Relaxed structures from a DFT study of interstitial H in amorphous In-Ga oxide (In:Ga = 1:1)

They can include metastable forms and reference structures, such as a clean host or a free molecule. Learned potentials proposed many of the starting structures, and made any amorphous part.

A periodic cell (Ga36HIn36O108, charge +1), relaxed in HSE06:
181
Lattice="13.2129 0 0 0 13.2129 0 0 0 13.2129" pbc="T T T"
O 11.81 11.658 0.001
O 5.77 0.226 0.193
O 12.803 3.404 0.237
Ga 13.174 5.168 0.191
O 2.658 7.769 0.218
In 8.123 8.428 0.157
O 2.054 10.959 0.298
O 8.894 12.095 0.267
In 4.676 2.132 0.475
Ga 12.598 0.054 0.568
O 2.772 0.956 0.621
O 6.312 3.622 0.564
O 9.966 7.581 0.828
O 11.134 1.175 0.883
Ga 2.878 6.08 0.93
O 6.682 7.277 1.131
In 13.02 10.259 1.052
In 10.021 5.508 1.195
H 4.504 11.363 1.25
In 2.886 9.393 1.396
O 1.226 5.581 1.509
Ga 2.332 12.552 1.481
O 3.493 3.525 1.641
Ga 6.751 0.233 1.738
O 8.277 1.355 1.745
O 4.497 6.003 1.854
O 8.684 9.615 1.89
O 0.469 12.211 1.854
Ga 8.909 11.421 1.955
O 0.197 1.419 2.096
In 11.89 2.836 2.083
O 3.996 11.596 2.053
O 8.319 5.07 2.287
In 2.041 2.299 2.399
In 7.366 3.24 2.369
Ga 10.107 8.576 2.43
O 5.603 1.474 2.528
O 11.441 4.833 2.528
Ga 5.532 7.453 2.538
O 1.171 9.37 2.516
O 11.581 9.631 2.528
O 4.481 8.94 2.591
O 7.305 12.069 2.812
O 10.197 12.228 3.019
Ga 4.194 4.362 3.176
O 2.502 0.307 3.272
Ga 1.097 5.302 3.338
In 9.34 0.813 3.641
O 0.647 3.546 3.557
O 9.882 7.215 3.593
O 5.945 4.172 3.667
In 0.352 0.214 3.771
O 10.925 2.121 3.796
In 4.841 10.634 3.773
O 2.871 5.477 3.885
In 8.136 6.093 4.061
O 0.073 6.557 4.14
O 6.341 7.114 4.141
In 4.435 0.937 4.173
O 8.349 2.69 4.236
O 3.426 2.774 4.234
In 0.624 8.592 4.322
In 11.259 10.783 4.261
In 11.338 5.967 4.471
O 6.51 9.806 4.574
O 9.365 10.351 4.841
O 12.854 11.916 4.896
O 5.246 12.434 5.013
In 7.556 11.556 5.062
Ga 10.22 3.185 5.174
O 9.553 4.983 5.154
O 2.42 7.69 5.211
O 11.986 8.936 5.224
In 6.786 3.4 5.429
O 8.572 0.053 5.452
O 0.23 1.39 5.511
Ga 0.33 3.219 5.473
O 3.813 10.362 5.514
O 11.93 4.172 5.572
Ga 6.493 8.31 5.625
Ga 2.767 5.94 5.782
O 5.186 2.105 6.002
O 1.837 4.179 6.03
O 8.3 7.858 6.025
O 1.152 9.925 5.993
Ga 3.558 3.196 6.093
O 4.369 4.929 6.299
O 7.22 5.282 6.297
Ga 2.775 9.115 6.277
Ga 9.07 9.497 6.414
Ga 0.788 11.652 6.389
O 10.38 1.893 6.573
Ga 4.216 11.861 6.623
O 2.409 12.582 6.66
O 11.177 6.7 6.776
O 7.644 10.509 6.931
O 7.572 2.286 6.999
O 5.441 7.677 6.996
Ga 11.891 8.426 6.995
Ga 8.935 0.724 7.204
Ga 5.714 5.866 7.229
In 9.063 6.269 7.169
In 12.227 1.12 7.324
O 10.52 9.606 7.546
Ga 5.989 1.27 7.622
O 13.138 3.072 7.629
O 2.3 6.151 7.574
O 2.946 2.488 7.726
In 11.798 4.716 7.714
O 13.007 12.398 7.712
O 4.529 0.169 7.776
Ga 2.763 0.655 8.049
O 9.789 4.532 7.995
O 2.924 8.719 8.037
O 4.916 10.801 7.977
O 10.243 12.822 8.149
O 7.297 13.157 8.079
In 1.7 4.175 8.315
O 13.172 8.538 8.274
Ga 1.475 7.484 8.473
In 8.107 3.484 8.584
Ga 10.344 11.075 8.738
O 0.127 5.585 8.836
Ga 4.539 9.193 8.763
In 6.866 11.138 8.782
O 6.272 5.073 8.862
O 8.34 7.01 9.021
O 9.027 1.684 9.106
O 6.166 2.231 9.297
O 1.871 0.349 9.579
O 12.202 1.058 9.58
O 6.192 9.168 9.644
O 8.788 10.539 9.561
O 3.168 4.678 9.845
In 0.084 12.45 9.833
Ga 10.433 0.854 9.926
In 4.982 3.72 10.096
O 11.604 10.97 10.109
In 7.51 0.702 10.256
Ga 7.506 5.882 10.287
O 1.39 7.577 10.315
In 8.367 8.67 10.367
O 8.537 4.261 10.481
In 12.971 9.16 10.469
O 1.067 10.763 10.492
Ga 12.841 5.918 10.587
O 3.766 9.271 10.557
O 6.432 12.24 10.614
O 11.768 4.352 10.656
O 11.776 7.413 10.694
O 1.368 2.839 10.953
O 9.519 12.96 11.071
Ga 10.153 3.961 11.345
In 3.069 7.328 11.415
O 10.562 2.133 11.462
In 12.656 2.425 11.531
Ga 2.453 4.2 11.511
O 6.29 4.738 11.458
Ga 5.545 9.199 11.516
In 2.804 10.87 11.527
O 3.686 12.719 11.476
In 2.357 1.072 11.573
O 7.985 6.959 11.695
O 3.923 2.69 11.757
O 0.954 5.428 11.848
O 5.098 7.408 11.8
O 9.906 9.114 11.912
O 7.743 1.808 12.01
O 7.259 9.629 12.004
In 10.204 11.168 11.963
Ga 5.368 12.228 12.08
O 0.282 0.526 12.162
Ga 7.552 3.59 12.314
Ga 11.24 7.834 12.494
O 3.504 5.37 12.551
O 12.715 8.947 12.68
O 4.769 10.553 12.663
In 9.4 0.909 13.02
O 9.248 4.141 12.971
O 11.635 6.042 13.045
In 5.695 5.887 13.114

A periodic cell (Ga36HIn36O108, charge -1), relaxed in r2SCAN:
181
Lattice="13.2129 0 0 0 13.2129 0 0 0 13.2129" pbc="T T T"
O 1.946 10.968 0.048
O 11.891 11.643 0.015
O 2.762 7.876 0.094
O 5.821 0.224 0.164
Ga 13.17 5.195 0.215
In 8.087 8.445 0.2
O 12.89 3.405 0.273
O 8.961 12.125 0.257
In 4.685 2.107 0.503
Ga 12.673 0.04 0.599
O 2.776 0.964 0.589
O 6.32 3.644 0.597
O 11.189 1.181 0.831
O 9.97 7.612 0.801
Ga 2.864 6.271 0.958
In 13.191 10.207 0.964
In 3.182 9.635 1.136
O 6.635 7.323 1.203
In 9.991 5.547 1.254
O 1.221 5.682 1.512
Ga 2.466 12.499 1.452
O 3.509 3.498 1.648
Ga 6.78 0.274 1.716
O 8.296 1.452 1.703
O 0.591 12.18 1.848
O 4.472 6.005 1.896
O 8.763 9.677 1.882
O 3.965 11.537 1.892
Ga 9.06 11.473 1.949
O 0.18 1.377 2.105
In 11.895 2.828 2.094
O 1.313 9.242 2.307
In 2.026 2.298 2.383
In 7.398 3.313 2.408
O 8.282 5.191 2.375
Ga 10.192 8.614 2.388
O 11.468 4.856 2.525
O 11.675 9.648 2.502
O 5.615 1.459 2.557
Ga 5.483 7.495 2.648
O 4.288 8.818 2.659
O 7.566 12.286 2.844
O 10.357 12.269 3.016
Ga 4.179 4.367 3.174
O 2.539 0.392 3.271
Ga 1.072 5.323 3.328
O 0.622 3.554 3.532
O 9.902 7.273 3.569
In 9.279 0.771 3.661
O 5.933 4.212 3.685
In 0.443 0.109 3.75
O 10.85 2.142 3.763
In 4.37 10.614 3.824
O 2.84 5.451 3.899
In 4.422 0.897 4.209
In 8.072 6.296 4.17
O 0.083 6.593 4.154
In 0.738 8.653 4.181
O 6.359 9.9 4.25
H 2.655 10.983 4.16
O 8.317 2.683 4.276
O 3.454 2.79 4.261
O 6.2 7.209 4.311
In 11.266 10.765 4.277
In 11.335 6.001 4.48
O 9.319 10.431 4.87
In 7.382 11.557 4.941
O 12.881 11.881 4.94
Ga 10.161 3.211 5.144
O 9.521 5.026 5.141
O 5.202 12.404 5.143
O 2.449 7.665 5.206
O 12.067 8.95 5.171
O 8.491 0.001 5.475
O 0.231 1.355 5.476
Ga 0.316 3.188 5.458
In 6.746 3.426 5.455
O 11.914 4.16 5.55
Ga 6.257 8.697 5.713
Ga 2.75 5.914 5.781
O 4.363 9.952 5.941
O 5.177 2.093 6.048
O 1.824 4.137 6.049
O 8.235 7.829 5.969
O 1.257 9.905 5.966
Ga 3.555 3.189 6.113
O 4.377 4.933 6.325
Ga 2.831 9.053 6.307
O 7.205 5.279 6.363
Ga 8.97 9.476 6.368
Ga 0.846 11.609 6.4
O 10.348 1.893 6.532
O 11.167 6.704 6.74
O 2.495 12.483 6.711
O 7.295 10.222 6.788
Ga 4.301 11.753 6.771
Ga 11.88 8.434 6.925
O 7.569 2.27 7.012
Ga 8.921 0.714 7.185
In 9.046 6.287 7.177
O 5.424 7.734 7.176
In 12.191 1.059 7.276
Ga 5.707 5.905 7.262
O 10.475 9.61 7.462
Ga 6.004 1.255 7.638
O 13.119 3.02 7.612
O 2.294 6.108 7.581
In 11.779 4.675 7.694
O 13.049 12.372 7.71
O 2.968 2.469 7.773
O 4.571 0.143 7.864
O 9.769 4.523 7.99
Ga 2.803 0.616 8.075
O 2.867 8.671 8.078
O 10.281 12.822 8.053
O 7.3 13.094 8.094
O 13.132 8.522 8.236
O 4.785 10.828 8.321
In 1.686 4.133 8.355
Ga 1.442 7.458 8.445
In 8.084 3.487 8.617
Ga 4.612 9.001 8.663
Ga 10.354 11.086 8.675
O 0.106 5.552 8.808
In 6.808 11.094 8.823
O 6.256 5.083 8.903
O 9.013 1.662 9.099
O 8.345 6.989 9.051
O 6.182 2.226 9.321
O 8.764 10.519 9.409
O 1.885 0.331 9.594
O 12.2 1.062 9.565
O 6.263 9.073 9.633
In 0.081 12.453 9.844
Ga 10.438 0.912 9.95
O 3.163 4.75 9.914
In 4.979 3.732 10.116
O 11.582 10.969 10.077
In 7.499 0.648 10.285
O 1.312 7.49 10.298
O 1.077 10.703 10.297
Ga 7.486 5.9 10.35
In 8.396 8.674 10.369
In 12.939 9.131 10.418
O 8.557 4.279 10.515
O 3.789 9.081 10.474
Ga 12.881 5.94 10.571
O 11.71 7.371 10.642
O 11.797 4.354 10.671
O 6.463 12.167 10.708
O 1.395 2.834 10.912
O 9.539 12.957 11.044
In 3.092 7.205 11.329
In 2.828 10.79 11.326
Ga 10.178 4.022 11.388
O 10.564 2.17 11.467
O 6.299 4.731 11.494
Ga 5.55 9.075 11.453
O 3.721 12.661 11.456
In 2.386 1.03 11.587
In 12.68 2.438 11.552
Ga 2.458 4.179 11.579
O 8.08 6.947 11.747
O 5.182 7.261 11.715
O 3.935 2.689 11.766
O 0.952 5.417 11.866
O 9.913 9.151 11.871
O 7.748 1.816 12.002
O 7.238 9.612 12.002
In 10.285 11.194 11.978
O 0.29 0.516 12.136
Ga 5.346 12.119 12.171
Ga 7.563 3.592 12.334
Ga 11.202 7.812 12.446
O 3.477 5.36 12.637
O 12.686 8.917 12.594
O 4.703 10.392 12.555
In 9.42 0.958 13.025
O 9.257 4.13 13.028
O 11.602 6.016 13.035
In 5.668 5.849 13.207

A periodic cell (Ga36HIn36O108, charge -1), relaxed in HSE06:
181
Lattice="13.2129 0 0 0 13.2129 0 0 0 13.2129" pbc="T T T"
O 11.881 11.649 0.03
O 1.958 10.951 0.08
O 5.81 0.241 0.181
Ga 13.204 5.215 0.229
O 2.744 7.877 0.155
In 8.081 8.447 0.171
O 8.981 12.11 0.249
O 12.862 3.444 0.323
In 4.673 2.104 0.509
Ga 12.667 0.042 0.603
O 2.776 0.958 0.616
O 6.324 3.57 0.654
O 11.194 1.21 0.799
O 9.942 7.593 0.764
Ga 2.897 6.243 0.951
In 13.185 10.226 0.965
In 10.029 5.514 1.158
O 6.692 7.3 1.225
In 3.133 9.619 1.219
O 1.263 5.663 1.522
Ga 2.47 12.496 1.473
Ga 6.762 0.258 1.737
O 8.297 1.41 1.732
O 3.511 3.49 1.667
O 0.592 12.198 1.844
O 4.512 5.988 1.868
O 8.761 9.661 1.855
O 3.935 11.505 1.944
Ga 9.034 11.459 1.939
O 0.174 1.388 2.126
In 11.893 2.829 2.116
O 8.34 5.118 2.293
Ga 10.204 8.613 2.325
O 1.272 9.243 2.324
In 2.028 2.291 2.391
In 7.399 3.272 2.441
O 11.413 4.838 2.531
O 11.657 9.668 2.47
O 5.614 1.442 2.587
Ga 5.51 7.474 2.644
O 4.321 8.795 2.673
O 7.52 12.221 2.825
O 10.322 12.255 3.014
Ga 4.204 4.347 3.185
O 2.536 0.402 3.297
Ga 1.121 5.33 3.341
O 0.646 3.569 3.53
O 9.96 7.29 3.536
In 9.281 0.755 3.668
O 5.96 4.208 3.717
In 0.448 0.115 3.75
O 10.82 2.141 3.751
O 2.89 5.473 3.897
In 4.356 10.578 3.871
In 8.168 6.312 3.989
O 0.093 6.587 4.134
H 2.599 10.855 4.121
In 4.426 0.899 4.224
In 0.748 8.652 4.201
O 8.318 2.687 4.299
O 3.473 2.794 4.263
O 6.306 7.131 4.266
O 6.332 9.837 4.315
In 11.264 10.757 4.251
In 11.346 5.986 4.446
O 9.33 10.386 4.848
In 7.383 11.503 4.93
O 12.888 11.868 4.9
Ga 10.143 3.207 5.137
O 9.45 5.057 5.146
O 5.191 12.401 5.128
O 2.446 7.683 5.22
O 12.08 8.959 5.154
Ga 0.317 3.2 5.445
O 8.496 13.155 5.445
O 0.202 1.369 5.452
In 6.76 3.439 5.488
O 11.885 4.162 5.505
Ga 6.383 8.59 5.714
Ga 2.771 5.935 5.783
O 1.827 4.169 6.01
O 8.256 7.799 5.959
O 1.214 9.892 6.021
O 4.279 10.037 5.978
O 5.185 2.125 6.054
Ga 3.563 3.211 6.105
O 4.385 4.96 6.347
Ga 2.808 9.074 6.33
Ga 9.002 9.461 6.367
Ga 0.839 11.618 6.376
O 10.343 1.867 6.509
O 11.192 6.711 6.695
O 2.476 12.5 6.712
O 7.211 5.006 6.832
O 7.346 10.213 6.792
Ga 4.286 11.779 6.78
Ga 11.912 8.438 6.908
O 7.596 2.176 6.963
O 5.455 7.73 7.118
Ga 8.912 0.663 7.155
In 9.063 6.265 7.168
In 12.192 1.09 7.259
Ga 5.657 5.91 7.397
O 10.5 9.599 7.451
Ga 6.002 1.268 7.635
O 13.128 3.057 7.55
In 11.836 4.736 7.631
O 2.26 6.11 7.568
O 2.912 2.465 7.707
O 13.035 12.396 7.666
O 4.554 0.177 7.846
O 9.865 4.523 7.958
Ga 2.784 0.634 8.063
O 2.907 8.637 8.084
O 10.247 12.788 8.051
O 7.287 13.093 8.103
O 13.142 8.494 8.243
In 1.688 4.144 8.314
O 4.818 10.868 8.33
In 8.164 3.473 8.476
Ga 1.462 7.456 8.475
Ga 4.611 9.059 8.681
Ga 10.353 11.062 8.676
O 0.107 5.534 8.843
In 6.831 11.106 8.826
O 8.366 6.987 9.022
O 9.026 1.657 9.088
O 5.943 5.395 9.155
O 6.201 2.328 9.259
O 8.765 10.485 9.395
O 12.194 1.037 9.51
O 1.874 0.36 9.588
O 6.252 9.085 9.635
In 0.092 12.452 9.779
Ga 10.445 0.868 9.917
O 3.104 4.634 9.877
O 11.598 10.96 10.057
In 4.977 3.761 10.172
In 7.503 0.701 10.252
Ga 7.43 5.911 10.308
O 1.348 7.523 10.316
O 1.083 10.732 10.322
O 8.494 4.288 10.366
In 8.39 8.659 10.353
In 12.967 9.139 10.415
O 3.785 9.138 10.491
Ga 12.839 5.91 10.592
O 11.766 4.353 10.74
O 11.738 7.383 10.652
O 6.466 12.236 10.691
O 1.351 2.815 11.05
O 9.559 12.935 11.039
Ga 10.087 3.966 11.25
O 10.553 2.147 11.423
In 3.086 7.293 11.386
In 2.827 10.823 11.367
Ga 5.555 9.13 11.461
O 3.698 12.696 11.467
In 2.354 1.04 11.607
Ga 2.433 4.192 11.565
O 6.32 4.703 11.582
In 12.634 2.451 11.652
O 8.013 6.964 11.702
O 3.94 2.691 11.782
O 5.145 7.346 11.806
O 0.939 5.426 11.861
O 9.917 9.153 11.853
O 7.78 1.81 11.996
O 7.258 9.625 11.988
In 10.307 11.184 11.972
Ga 5.347 12.173 12.146
O 0.269 0.533 12.163
Ga 7.535 3.557 12.404
Ga 11.221 7.842 12.437
O 4.727 10.457 12.539
O 3.472 5.386 12.591
O 12.684 8.966 12.581
O 9.244 4.165 12.917
In 9.427 0.92 13.012
O 11.671 6.091 13.087
In 5.694 5.894 13.193

A periodic cell (Ga36HIn36O108, charge -1), relaxed in r2SCAN:
181
Lattice="13.2129 0 0 0 13.2129 0 0 0 13.2129" pbc="T T T"
In 5.732 5.77 0.059
O 5.765 0.192 0.222
O 12.786 3.427 0.193
Ga 13.166 5.2 0.235
O 2.685 7.912 0.171
In 7.991 8.297 0.248
O 1.981 10.99 0.191
O 8.897 12.067 0.243
In 4.682 2.095 0.509
Ga 12.623 0.036 0.557
O 6.34 3.552 0.623
O 2.784 0.948 0.657
O 9.998 7.564 0.735
O 11.157 1.175 0.834
In 10.088 5.479 1.032
Ga 2.892 6.273 0.959
In 13.13 10.239 0.972
O 7.096 6.742 1.419
H 6.056 8.952 1.447
In 3.076 9.564 1.365
O 1.256 5.647 1.501
Ga 2.388 12.51 1.53
O 8.298 1.249 1.74
O 3.568 3.549 1.664
Ga 6.739 0.143 1.761
O 4.53 6.124 1.853
O 8.75 9.587 1.853
Ga 8.947 11.39 1.932
O 0.49 12.238 1.87
In 11.873 2.864 2.048
O 0.209 1.475 2.062
O 3.788 11.464 2.183
O 8.713 4.618 2.293
Ga 10.195 8.559 2.327
In 2.071 2.352 2.435
In 7.368 3.073 2.413
O 11.613 4.937 2.373
O 1.225 9.357 2.413
Ga 5.613 7.74 2.455
O 11.665 9.599 2.502
O 5.649 1.432 2.593
O 7.38 12.039 2.84
O 4.095 8.72 2.984
O 10.267 12.207 2.966
Ga 4.249 4.489 3.161
O 2.483 0.411 3.348
Ga 1.082 5.353 3.328
O 9.841 7.194 3.468
O 0.651 3.589 3.566
O 6.046 4.285 3.648
In 8.038 6.07 3.563
In 0.317 0.251 3.74
In 9.362 0.749 3.667
O 10.875 2.175 3.752
In 4.636 10.577 3.836
O 2.869 5.541 3.88
O 0.014 6.578 4.114
O 6.341 7.116 4.102
In 4.41 0.928 4.23
O 3.495 2.864 4.226
In 0.604 8.62 4.202
In 11.243 10.759 4.247
O 8.301 2.588 4.311
In 11.258 5.972 4.421
O 6.414 9.791 4.541
O 9.328 10.323 4.819
O 12.756 12.011 4.924
In 7.469 11.523 5.042
O 9.341 5.032 5.09
O 5.244 12.424 5.097
Ga 10.111 3.214 5.151
O 11.969 8.925 5.178
O 2.232 7.683 5.332
O 0.218 1.438 5.497
Ga 0.284 3.274 5.469
In 6.762 3.461 5.462
O 11.838 4.194 5.525
O 8.622 13.158 5.464
Ga 6.465 8.283 5.582
O 3.845 10.319 5.704
Ga 2.757 5.965 5.79
O 1.113 10.03 5.873
O 5.163 2.127 6.023
O 1.811 4.235 6.033
Ga 3.547 3.244 6.079
O 8.247 7.872 6.057
O 4.41 4.963 6.246
Ga 2.647 9.145 6.326
Ga 9.04 9.504 6.419
Ga 0.77 11.732 6.359
O 10.35 1.882 6.521
O 11.164 6.705 6.724
Ga 4.235 11.85 6.724
O 2.42 12.626 6.657
O 7.572 2.173 6.932
O 7.151 4.991 6.877
O 7.615 10.52 6.947
O 5.409 7.719 7.024
Ga 11.902 8.422 6.951
In 9.017 6.241 7.095
Ga 8.917 0.696 7.182
In 12.201 1.143 7.296
Ga 5.578 5.905 7.41
O 10.531 9.612 7.521
Ga 5.978 1.279 7.618
O 13.132 3.118 7.591
O 2.479 6.13 7.647
O 2.95 2.525 7.721
In 11.812 4.774 7.724
O 13.016 12.44 7.72
O 4.524 0.184 7.85
O 9.823 4.497 7.89
Ga 2.752 0.69 8.051
O 2.885 8.744 8.069
O 4.904 10.806 8.115
O 10.245 12.829 8.142
O 7.271 13.143 8.127
O 0.006 8.529 8.198
In 1.713 4.186 8.345
In 8.102 3.495 8.444
Ga 1.499 7.427 8.484
Ga 4.615 9.071 8.673
Ga 10.362 11.074 8.722
O 0.183 5.659 8.803
In 6.876 11.116 8.844
O 8.342 6.968 9.003
O 9.016 1.701 9.078
O 6.168 2.355 9.236
O 5.843 5.472 9.18
O 1.865 0.404 9.583
O 12.197 1.102 9.555
O 6.26 9.095 9.644
O 8.82 10.542 9.579
Ga 10.422 0.86 9.889
O 3.089 4.699 9.934
In 0.092 12.483 9.861
O 11.635 10.993 10.084
In 7.484 0.72 10.236
In 4.938 3.768 10.169
O 8.449 4.277 10.338
Ga 7.395 5.917 10.292
O 1.398 7.561 10.329
In 8.421 8.627 10.371
In 13.009 9.16 10.406
O 1.125 10.755 10.364
O 11.738 4.366 10.463
O 3.836 9.118 10.505
Ga 12.836 5.936 10.582
O 11.757 7.43 10.577
O 6.458 12.227 10.687
O 1.361 2.822 10.99
Ga 10.1 3.983 11.143
O 9.527 12.967 11.055
O 10.531 2.165 11.404
In 3.137 7.265 11.405
In 12.625 2.433 11.502
Ga 5.583 9.127 11.508
In 2.837 10.783 11.462
O 3.693 12.684 11.46
In 2.364 1.042 11.61
Ga 2.401 4.202 11.598
O 6.294 4.69 11.554
O 8.036 6.919 11.7
O 3.918 2.679 11.796
O 9.949 9.12 11.829
O 0.917 5.424 11.854
In 10.207 11.157 11.94
O 7.722 1.784 12.014
O 5.183 7.365 11.996
O 7.293 9.568 12.043
O 0.263 0.497 12.114
Ga 5.345 12.169 12.136
Ga 7.559 3.562 12.334
Ga 11.234 7.85 12.395
O 3.464 5.382 12.616
O 12.734 8.928 12.597
O 4.731 10.465 12.579
O 9.266 4.168 12.807
O 11.658 6.032 12.862
In 9.402 0.889 13.001
O 11.832 11.639 13.202

A periodic cell (Ga36HIn36O108, charge -1), relaxed in HSE06:
181
Lattice="13.2129 0 0 0 13.2129 0 0 0 13.2129" pbc="T T T"
In 5.73 5.809 0
O 11.843 11.646 0.007
O 5.773 0.224 0.216
O 12.761 3.44 0.216
Ga 13.192 5.194 0.221
O 2.666 7.898 0.236
In 7.993 8.3 0.235
O 1.981 10.965 0.247
O 8.925 12.064 0.25
In 4.668 2.1 0.504
Ga 12.629 0.043 0.571
O 6.331 3.525 0.627
O 2.79 0.938 0.68
O 9.977 7.557 0.721
O 11.157 1.18 0.833
In 10.098 5.471 1.019
Ga 2.907 6.232 0.958
In 13.111 10.248 1.001
O 7.08 6.748 1.337
H 6.043 8.961 1.423
O 1.271 5.619 1.502
In 3.014 9.534 1.454
Ga 2.393 12.508 1.561
O 8.295 1.256 1.747
O 3.555 3.537 1.667
Ga 6.737 0.157 1.76
O 4.547 6.098 1.823
O 8.74 9.584 1.845
Ga 8.937 11.386 1.936
O 0.493 12.248 1.878
O 0.207 1.476 2.09
In 11.874 2.854 2.06
O 8.676 4.64 2.25
O 3.751 11.429 2.234
Ga 10.182 8.556 2.31
In 2.073 2.339 2.441
In 7.361 3.079 2.414
O 11.562 4.904 2.401
Ga 5.63 7.721 2.409
O 1.174 9.355 2.463
O 11.625 9.622 2.489
O 5.645 1.425 2.599
O 7.368 12.039 2.825
O 4.126 8.701 2.995
O 10.241 12.205 2.983
Ga 4.257 4.466 3.155
Ga 1.113 5.35 3.333
O 2.485 0.413 3.361
O 9.873 7.189 3.454
O 0.669 3.592 3.56
In 8.096 6.059 3.572
In 0.333 0.242 3.75
In 9.353 0.753 3.659
O 10.862 2.165 3.748
O 6.037 4.254 3.66
In 4.666 10.554 3.844
O 2.895 5.531 3.879
O 6.414 7.112 4.024
O 0.028 6.572 4.103
In 4.42 0.925 4.225
O 3.499 2.844 4.224
In 11.244 10.758 4.24
O 8.305 2.602 4.303
In 0.62 8.606 4.26
In 11.279 5.948 4.386
O 6.437 9.788 4.543
O 9.344 10.339 4.841
O 12.799 11.968 4.892
In 7.487 11.517 5.033
Ga 10.12 3.206 5.144
O 9.374 5.03 5.073
O 5.235 12.425 5.086
O 11.992 8.953 5.195
O 2.267 7.673 5.331
O 8.602 13.171 5.447
O 0.194 1.437 5.485
Ga 0.294 3.268 5.452
In 6.769 3.44 5.46
O 11.85 4.189 5.507
Ga 6.491 8.241 5.528
O 3.864 10.322 5.704
Ga 2.781 5.955 5.795
O 1.149 9.997 5.922
O 5.176 2.128 6.018
O 1.813 4.232 6.01
O 8.274 7.872 6.043
Ga 3.55 3.23 6.07
O 4.397 4.937 6.275
Ga 2.705 9.12 6.33
Ga 9.028 9.511 6.429
Ga 0.778 11.706 6.352
O 10.352 1.877 6.525
O 11.176 6.712 6.712
Ga 4.228 11.869 6.704
O 2.413 12.612 6.665
O 7.582 2.168 6.935
O 7.186 4.966 6.859
O 5.425 7.637 6.892
O 7.617 10.547 6.942
Ga 11.895 8.431 6.959
In 9.033 6.254 7.094
Ga 8.915 0.679 7.173
In 12.206 1.16 7.293
Ga 5.616 5.888 7.385
O 10.521 9.607 7.525
Ga 5.982 1.285 7.62
O 13.127 3.129 7.574
O 2.415 6.125 7.632
O 2.903 2.502 7.675
In 11.83 4.797 7.668
O 13.012 12.449 7.686
O 4.516 0.208 7.82
O 9.852 4.522 7.883
Ga 2.745 0.684 8.049
O 2.907 8.711 8.077
O 4.876 10.866 8.134
O 10.223 12.808 8.146
O 7.271 13.152 8.124
O 13.206 8.518 8.217
In 1.706 4.183 8.307
In 8.152 3.486 8.414
Ga 1.482 7.422 8.496
Ga 10.341 11.059 8.733
O 0.161 5.633 8.821
Ga 4.505 9.216 8.819
In 6.866 11.133 8.831
O 8.343 6.996 8.982
O 9.027 1.694 9.085
O 6.171 2.346 9.236
O 5.87 5.448 9.159
O 12.194 1.075 9.538
O 8.787 10.516 9.549
O 1.86 0.402 9.583
O 6.183 9.145 9.675
In 0.095 12.47 9.807
Ga 10.427 0.83 9.885
O 3.094 4.61 9.88
O 11.634 10.984 10.071
In 7.487 0.747 10.226
In 4.96 3.762 10.166
Ga 7.415 5.91 10.25
O 8.46 4.284 10.293
O 1.406 7.576 10.333
In 8.402 8.636 10.376
In 13.015 9.165 10.423
O 1.109 10.776 10.411
O 11.733 4.35 10.541
Ga 12.81 5.911 10.589
O 11.779 7.43 10.607
O 3.757 9.198 10.584
O 6.451 12.272 10.665
O 1.343 2.819 11.048
Ga 10.076 3.945 11.133
O 9.55 12.943 11.062
O 10.537 2.141 11.401
In 12.612 2.433 11.545
In 3.091 7.336 11.466
In 2.805 10.846 11.538
O 3.675 12.722 11.482
In 2.343 1.06 11.619
Ga 2.411 4.208 11.56
O 6.307 4.678 11.554
Ga 5.575 9.173 11.551
O 7.985 6.94 11.658
O 3.919 2.688 11.798
O 0.92 5.422 11.838
O 9.956 9.128 11.817
O 7.762 1.791 12.004
O 5.131 7.418 11.997
O 7.302 9.571 12.046
In 10.241 11.154 11.962
O 0.264 0.522 12.148
Ga 5.348 12.22 12.116
Ga 7.548 3.552 12.37
Ga 11.243 7.863 12.406
O 3.457 5.407 12.574
O 12.725 8.96 12.61
O 4.755 10.532 12.576
O 9.253 4.189 12.786
O 11.69 6.068 12.923
In 9.413 0.87 12.999
